Relaxed surfaces of TiBeCo2 (P4/mmm)

Miller indices refer to the conventional cell with roughly a = 2.8 Å, c = 5.5 Å. A slab's termination, or an adsorbate's site, needn't be the most stable one. Unless it was free, the lattice is the bulk crystal's, which may come from another functional.

A (101) slab (10 Be, 20 Co and 10 Ti atoms), relaxed in r2SCAN:
40
Lattice="2.869 0 0 0 12.1119 0 0 0 27.3331" pbc="T T F"
Be 0 2.017 7.774
Co 1.435 6.647 8.238
Co 1.435 0.445 8.276
Ti 0 4.771 8.52
Ti 0 10.693 8.504
Co 1.435 2.781 9.221
Co 1.435 8.77 9.262
Be 0 0.945 9.935
Be 0 6.992 9.971
Co 1.435 5.247 10.553
Co 1.435 11.3 10.554
Ti 0 3.348 11.141
Ti 0 9.388 11.117
Co 1.435 1.373 11.724
Co 1.435 7.41 11.757
Be 0 5.684 12.396
Be 0 11.736 12.378
Co 1.435 3.936 13.1
Co 1.435 9.996 13.085
Ti 0 1.979 13.666
Ti 0 8.035 13.666
Co 1.435 0.021 14.233
Co 1.435 6.074 14.247
Be 0 10.386 14.937
Be 0 4.334 14.954
Co 1.435 2.585 15.608
Co 1.435 8.659 15.576
Ti 0 0.61 16.191
Ti 0 6.681 16.216
Co 1.435 4.77 16.778
Co 1.435 10.822 16.78
Be 0 3.013 17.397
Be 0 9.077 17.362
Co 1.435 1.176 18.111
Co 1.435 7.299 18.071
Ti 0 5.377 18.828
Ti 0 11.298 18.812
Co 1.435 3.513 19.056
Co 1.435 9.422 19.094
Be 0 1.94 19.558

A (102) slab (6 Be, 12 Co and 6 Ti atoms), relaxed in r2SCAN:
24
Lattice="2.869 0 0 0 7.8338 0 0 0 24.6383" pbc="T T F"
Ti 0 3.671 7.335
Co 1.435 1.522 7.42
Co 1.435 5.599 7.599
Be 0 7.455 7.622
Ti 0 1.53 9.365
Co 1.435 3.548 9.414
Be 0 5.398 9.401
Co 1.435 7.278 9.378
Be 0 3.359 11.301
Co 1.435 5.215 11.251
Co 1.435 1.475 11.437
Ti 0 7.279 11.369
Co 1.435 3.113 13.201
Be 0 1.229 13.337
Ti 0 5.143 13.269
Co 1.435 7.207 13.388
Co 1.435 1.04 15.224
Be 0 7.024 15.237
Ti 0 3.058 15.273
Co 1.435 5.144 15.26
Be 0 4.967 17.016
Co 1.435 6.823 17.039
Co 1.435 3.066 17.218
Ti 0 0.917 17.303

A (001) slab (3 Be, 6 Co and 3 Ti atoms, net moment 0.1 μB), relaxed in r2SCAN with the first 4 atoms held:
12
Lattice="2.869 0 0 0 2.869 0 0 0 29.4839" pbc="T T F"
Be 0 0 12.683
Co 1.435 1.435 13.899
Ti 0 0 15.35
Co 1.435 1.435 16.801
Be 0 0 7.503
Co 1.435 1.435 8.497
Ti 0 0 10.029
Co 1.435 1.435 11.451
Be 0 0 18.024
Co 1.435 1.435 19.224
Ti 0 0 20.715
Co 1.435 1.435 22.108
